Relaxed structures: LaNiSiN

In LaNiSiN, every La atom was replaced by Y or Lu. Each began in the structure of LaNiSiN, and the atoms and the lattice relaxed within its symmetry.

YNiSiN (P4/nmm), relaxed in LDA (VASP):
{"group": "P4/nmm", "origin": 2, "cell": {"a": 3.567, "c": 8.179}, "sites": [["N", "2c", 0.25, 0.25, 0.3754], ["Ni", "2a", 0.25, 0.75, 0], ["Si", "2c", 0.25, 0.25, 0.1615], ["Y", "2c", 0.25, 0.25, 0.6511]]}
